Relaxed crystal structures

ScAs2Te2 (R-3m), relaxed in r2SCAN+rVV10:
{"group": "R-3m", "cell": {"a": 3.843, "c": 30.95}, "sites": [["Sc", "3a", 0, 0, 0], ["Te", "6c", 0, 0, 0.3923], ["As", "6c", 0, 0, 0.1871]]}

WSiAs (C2/m), relaxed in r2SCAN+rVV10:
{"group": "C2/m", "cell": {"a": 8.99, "b": 3.232, "c": 7.55, "beta": 118.54}, "sites": [["W", "4i", 0.155, 0, 0.19], ["As", "4i", 0.4105, 0, 0.1212], ["Si", "4i", 0.1476, 0, 0.5281]]}

NbSiAs2Te (P3m1), relaxed in r2SCAN+rVV10:
{"group": "P3m1", "cell": {"a": 3.684, "c": 10.052}, "sites": [["Nb", "1a", 0, 0, 0], ["Te", "1b", "1/3", "2/3", 0.8168], ["As", "1b", "1/3", "2/3", 0.1502], ["Si", "1b", "1/3", "2/3", 0.3815], ["As", "1c", "2/3", "1/3", 0.4868]]}

RhCuAs4 (P2/m), relaxed in r2SCAN+rVV10:
{"group": "P2/m", "cell": {"a": 4.963, "b": 3.589, "c": 5.942, "beta": 89.18}, "sites": [["Rh", "1a", 0, 0, 0], ["Cu", "1h", 0.5, 0.5, 0.5], ["As", "2m", 0.1937, 0, 0.3731], ["As", "2n", 0.6936, 0.5, 0.1252]]}

IrCuAs4 (P2/m), relaxed in r2SCAN+rVV10:
{"group": "P2/m", "cell": {"a": 4.934, "b": 3.65, "c": 5.938, "beta": 89.25}, "sites": [["Ir", "1a", 0, 0, 0], ["Cu", "1h", 0.5, 0.5, 0.5], ["As", "2m", 0.1952, 0, 0.3732], ["As", "2n", 0.6968, 0.5, 0.1242]]}
